Relaxed structures from a DFT study of the etch step (*Ge)2(*SiH)GeH + HCl(g) → (*Ge)(*SiH)GeHCl + *GeH (HCl breaking the Ge-Ge back bond) on Si0.5Ge0.5(100)-(2×1), with one H on each dimer atom

They can include metastable forms and reference structures, such as a clean host or a free molecule. Learned potentials proposed many of the starting structures, and made any amorphous part.

A slab (ClGe28H25Si28), relaxed in r2SCAN+rVV10 with the first 32 atoms held:
82
Lattice="11.0667 0 0 0 11.0667 0 0 0 25" pbc="T T F"
H 3.598 0.842 6.015
H 9.121 0.841 6.005
H 4.704 1.916 6.021
H 10.257 1.954 6.036
H 0.807 3.582 6.037
H 6.372 3.599 6.016
H 1.93 4.685 6.029
H 7.483 4.721 6.046
H 9.133 6.326 6.044
H 3.584 6.371 6
H 4.724 7.489 6.036
H 10.237 7.505 6.044
H 0.831 9.102 6.049
H 6.342 9.119 6.042
H 1.928 10.234 6.016
H 7.467 10.225 6.018
Ge 2.767 0 6.959
Ge 8.3 0 6.959
Si 0 2.767 6.959
Ge 5.533 2.767 6.959
Ge 2.767 5.533 6.959
Si 8.3 5.533 6.959
Si 0 8.3 6.959
Si 5.533 8.3 6.959
Si 1.383 1.383 8.343
Ge 6.917 1.383 8.343
Si 4.15 4.15 8.343
Ge 9.683 4.15 8.343
Si 1.383 6.917 8.343
Si 6.917 6.917 8.343
Ge 4.15 9.683 8.343
Ge 9.683 9.683 8.343
Si 2.754 2.794 9.662
Si 0.04 5.519 9.694
Ge 5.533 5.528 9.722
Ge 2.754 8.277 9.74
Si 8.252 8.315 9.701
Si 5.552 11.05 9.725
Ge 11.053 0.046 9.758
Ge 8.329 2.737 9.787
Ge 4.138 1.389 11.014
Ge 9.645 6.894 10.995
Si 1.383 9.697 11.042
Si 1.401 4.134 11.068
Si 6.923 4.148 11.064
Si 9.714 1.406 11.236
Ge 4.171 6.922 11.217
Ge 6.91 9.695 11.207
Si 2.763 11.038 12.341
Ge 5.542 2.795 12.426
Si 8.268 5.511 12.365
Ge 11.029 8.334 12.355
Si 0.111 2.768 12.493
Ge 2.697 5.507 12.578
Ge 8.342 0.039 12.712
Si 5.548 8.292 12.651
Ge 9.756 4.24 13.741
Si 1.443 1.267 13.79
Si 4.043 9.729 13.818
Ge 4.141 4.09 13.939
Si 6.992 6.804 13.864
Ge 1.256 6.983 13.906
Si 9.767 9.592 13.937
Ge 6.771 1.452 14.058
H 8.897 3.235 14.505
Si 4.905 0.4 15.105
Ge 3.205 2.16 15.135
Si 10.536 6.013 15.135
Ge 8.806 7.742 15.141
Ge 2.238 8.853 15.114
Si 0.5 10.585 15.07
Si 5.838 5.225 15.188
Ge 6.883 3.152 15.9
H 5.304 5.852 16.434
H 10.918 5.604 16.514
H 0.174 11.016 16.46
H 5.231 11.056 16.502
H 2.767 2.505 16.565
H 8.384 8.104 16.571
H 2.651 8.506 16.552
H 5.866 2.603 16.929
Cl 8.641 3.34 17.192

A slab (ClGe28H25Si28), relaxed in r2SCAN+rVV10 with the first 32 atoms held:
82
Lattice="11.0667 0 0 0 11.0667 0 0 0 25" pbc="T T F"
H 3.598 0.842 6.015
H 9.121 0.841 6.005
H 4.704 1.916 6.021
H 10.257 1.954 6.036
H 0.807 3.582 6.037
H 6.372 3.599 6.016
H 1.93 4.685 6.029
H 7.483 4.721 6.046
H 9.133 6.326 6.044
H 3.584 6.371 6
H 4.724 7.489 6.036
H 10.237 7.505 6.044
H 0.831 9.102 6.049
H 6.342 9.119 6.042
H 1.928 10.234 6.016
H 7.467 10.225 6.018
Ge 2.767 0 6.959
Ge 8.3 0 6.959
Si 0 2.767 6.959
Ge 5.533 2.767 6.959
Ge 2.767 5.533 6.959
Si 8.3 5.533 6.959
Si 0 8.3 6.959
Si 5.533 8.3 6.959
Si 1.383 1.383 8.343
Ge 6.917 1.383 8.343
Si 4.15 4.15 8.343
Ge 9.683 4.15 8.343
Si 1.383 6.917 8.343
Si 6.917 6.917 8.343
Ge 4.15 9.683 8.343
Ge 9.683 9.683 8.343
Si 2.725 2.806 9.673
Si 0.05 5.514 9.703
Ge 5.533 5.533 9.721
Ge 2.752 8.279 9.742
Si 8.259 8.304 9.688
Si 5.552 11.046 9.714
Ge 11.063 0.045 9.76
Ge 8.332 2.739 9.787
Ge 4.12 1.384 10.982
Ge 9.667 6.904 10.987
Si 1.367 4.127 11.132
Si 6.933 4.162 11.059
Si 1.392 9.701 11.056
Si 9.711 1.394 11.231
Ge 4.164 6.922 11.22
Ge 6.911 9.669 11.171
Si 2.769 11.056 12.349
Ge 5.536 2.773 12.365
Si 8.279 5.545 12.353
Ge 11.046 8.332 12.37
Si 0.037 2.759 12.574
Ge 2.728 5.494 12.608
Si 5.541 8.309 12.639
Ge 8.344 11.055 12.649
Si 1.458 1.283 13.814
Ge 9.641 4.241 13.841
Si 6.993 6.843 13.841
Si 4.082 9.777 13.831
Ge 6.819 1.429 13.941
Ge 4.22 4.077 13.939
Ge 1.288 6.987 13.921
Si 9.783 9.609 13.937
Si 4.976 0.459 15.116
Ge 3.248 2.183 15.137
Ge 7.766 3.341 15.13
Si 6.052 5.089 15.104
Si 10.53 6.047 15.131
Ge 8.802 7.773 15.129
Ge 2.274 8.871 15.117
Si 0.526 10.589 15.078
H 5.299 0.047 16.51
H 5.721 5.488 16.504
H 10.871 5.64 16.525
H 0.224 11.009 16.475
H 2.818 2.529 16.571
H 8.178 3.03 16.593
H 8.373 8.106 16.563
H 2.678 8.528 16.559
H 8.245 1.266 17.07
Cl 8.306 0.001 17.326

A slab (ClGe28H25Si28), relaxed in r2SCAN+rVV10 with the first 32 atoms held:
82
Lattice="11.0667 0 0 0 11.0667 0 0 0 25" pbc="T T F"
H 3.598 0.842 6.015
H 9.121 0.841 6.005
H 4.704 1.916 6.021
H 10.257 1.954 6.036
H 0.807 3.582 6.037
H 6.372 3.599 6.016
H 1.93 4.685 6.029
H 7.483 4.721 6.046
H 9.133 6.326 6.044
H 3.584 6.371 6
H 4.724 7.489 6.036
H 10.237 7.505 6.044
H 0.831 9.102 6.049
H 6.342 9.119 6.042
H 1.928 10.234 6.016
H 7.467 10.225 6.018
Ge 2.767 0 6.959
Ge 8.3 0 6.959
Si 0 2.767 6.959
Ge 5.533 2.767 6.959
Ge 2.767 5.533 6.959
Si 8.3 5.533 6.959
Si 0 8.3 6.959
Si 5.533 8.3 6.959
Si 1.383 1.383 8.343
Ge 6.917 1.383 8.343
Si 4.15 4.15 8.343
Ge 9.683 4.15 8.343
Si 1.383 6.917 8.343
Si 6.917 6.917 8.343
Ge 4.15 9.683 8.343
Ge 9.683 9.683 8.343
Si 2.725 2.807 9.675
Si 0.05 5.514 9.703
Ge 5.534 5.533 9.72
Ge 2.752 8.279 9.742
Si 8.259 8.304 9.688
Si 5.551 11.047 9.714
Ge 11.064 0.045 9.76
Ge 8.333 2.738 9.786
Ge 4.12 1.384 10.984
Ge 9.666 6.903 10.986
Si 1.365 4.126 11.133
Si 6.934 4.161 11.057
Si 1.392 9.7 11.057
Si 9.713 1.394 11.232
Ge 4.164 6.92 11.218
Ge 6.91 9.671 11.171
Ge 5.538 2.774 12.365
Si 8.281 5.543 12.35
Ge 11.046 8.331 12.37
Si 2.768 11.057 12.352
Si 0.034 2.761 12.578
Ge 2.727 5.494 12.608
Si 5.543 8.306 12.635
Ge 8.344 11.056 12.649
Si 1.455 1.283 13.819
Ge 9.63 4.237 13.844
Si 6.994 6.839 13.836
Si 4.08 9.769 13.829
Ge 6.837 1.448 13.942
Ge 4.225 4.082 13.938
Ge 1.286 6.985 13.921
Si 9.779 9.605 13.936
Si 4.977 0.469 15.085
Ge 3.247 2.191 15.137
Si 6.059 5.087 15.104
Si 10.528 6.042 15.127
Ge 8.8 7.766 15.126
Ge 2.27 8.87 15.12
Si 0.519 10.587 15.079
Ge 7.774 3.344 15.164
H 5.301 0.048 16.49
H 5.712 5.503 16.495
H 10.87 5.639 16.523
H 0.213 11.002 16.478
H 2.833 2.52 16.58
H 8.18 3.031 16.609
H 8.367 8.096 16.559
H 2.678 8.529 16.562
H 7.079 0.046 17.022
Cl 8.328 0.023 17.342
